Relaxed surfaces of Ti4CuO2 (Cmcm)

Miller indices refer to the conventional cell with roughly a = 3.1 Å, b = 10.3 Å, c = 10.6 Å. A slab's termination, or an adsorbate's site, needn't be the most stable one. Unless it was free, the lattice is the bulk crystal's, which may come from another functional.

A (130) slab (8 Cu, 16 O and 32 Ti atoms), relaxed in RPBE:
56
Lattice="7.0385 0 0 0 10.6503 0 0 0 23.3095" pbc="T T F"
Cu 6.704 7.988 7.244
Ti 2.182 7.988 7.694
O 2.622 5.982 7.844
Ti 4.706 6.483 7.839
Ti 4.706 9.493 7.839
O 2.622 9.993 7.844
O 5.565 0.703 8.221
O 5.565 4.622 8.221
Ti 0.539 5.342 8.353
Ti 0.539 10.634 8.353
Ti 3.478 1.098 8.691
Cu 1.421 2.663 8.725
Ti 3.478 4.227 8.691
Ti 5.922 2.663 8.797
Ti 0.041 7.988 9.773
Cu 4.495 7.988 9.847
Ti 2.516 6.398 9.986
Ti 2.516 9.578 9.986
O 0.446 6 10.313
O 0.446 9.975 10.313
Ti 5.459 0.035 10.396
Ti 5.459 5.29 10.396
O 3.373 0.667 10.772
O 3.373 4.658 10.772
Ti 1.288 1.21 10.961
Ti 3.783 2.663 11.032
Ti 1.288 4.115 10.961
Cu 6.245 2.663 11.319
Cu 2.565 7.988 11.991
Ti 0.483 6.535 12.348
Ti 5.027 7.988 12.277
Ti 0.483 9.44 12.348
O 5.436 5.992 12.537
O 5.436 9.983 12.537
Ti 3.351 5.36 12.914
Ti 3.351 10.615 12.914
O 1.325 0.675 12.997
O 1.325 4.65 12.997
Ti 6.293 1.073 13.324
Ti 6.293 4.252 13.324
Ti 1.73 2.663 13.537
Cu 4.314 2.663 13.463
Ti 2.887 7.988 14.512
Ti 5.332 6.424 14.618
Cu 0.35 7.988 14.585
Ti 5.332 9.552 14.618
Ti 1.232 0.016 14.957
Ti 1.232 5.309 14.957
O 3.245 6.029 15.088
O 3.245 9.947 15.088
O 6.188 0.657 15.465
Ti 4.103 1.158 15.471
Ti 4.103 4.167 15.471
O 6.188 4.668 15.465
Ti 6.628 2.663 15.615
Cu 2.106 2.663 16.065

A (130) slab with H added as an adsorbate (8 Cu, 1 H, 16 O and 32 Ti atoms), relaxed in RPBE with the first 28 atoms held:
57
Lattice="7.0385 0 0 0 10.6503 0 0 0 23.3095" pbc="T T F"
Cu 6.704 7.988 5.994
Ti 2.182 7.988 6.444
O 2.622 5.982 6.594
Ti 4.706 6.483 6.589
Ti 4.706 9.493 6.589
O 2.622 9.993 6.594
O 5.565 0.703 6.971
O 5.565 4.622 6.971
Ti 0.539 5.342 7.103
Ti 0.539 10.634 7.103
Ti 3.478 1.098 7.441
Ti 3.478 4.227 7.441
Cu 1.421 2.663 7.475
Ti 5.922 2.663 7.547
Ti 0.041 7.988 8.523
Cu 4.495 7.988 8.597
Ti 2.516 6.398 8.736
Ti 2.516 9.578 8.736
Ti 5.459 0.035 9.146
Ti 5.459 5.29 9.146
O 0.446 6 9.063
O 0.446 9.975 9.063
O 3.373 0.667 9.522
O 3.373 4.658 9.522
Ti 1.288 1.21 9.711
Ti 1.288 4.115 9.711
Ti 3.783 2.663 9.782
Cu 6.245 2.663 10.069
Cu 2.563 7.988 10.743
Ti 5.026 7.988 11.029
Ti 0.483 6.534 11.098
Ti 0.483 9.442 11.098
O 5.435 5.991 11.29
O 5.435 9.985 11.29
O 1.322 0.675 11.747
O 1.322 4.651 11.747
Ti 3.35 5.357 11.667
Ti 3.35 10.618 11.667
Ti 6.29 1.076 12.083
Ti 6.29 4.249 12.083
Cu 4.31 2.663 12.21
Ti 1.743 2.663 12.257
Cu 0.347 7.988 13.333
Ti 2.881 7.988 13.268
Ti 5.328 6.422 13.369
Ti 5.328 9.553 13.369
Ti 1.233 0.035 13.713
Ti 1.233 5.29 13.713
O 3.251 6.015 13.834
O 3.251 9.961 13.834
O 6.2 0.641 14.207
Ti 4.092 1.167 14.249
Ti 4.092 4.158 14.249
O 6.2 4.684 14.207
Ti 6.601 2.663 14.379
Cu 2.053 2.663 14.762
H 4.816 2.663 15.291
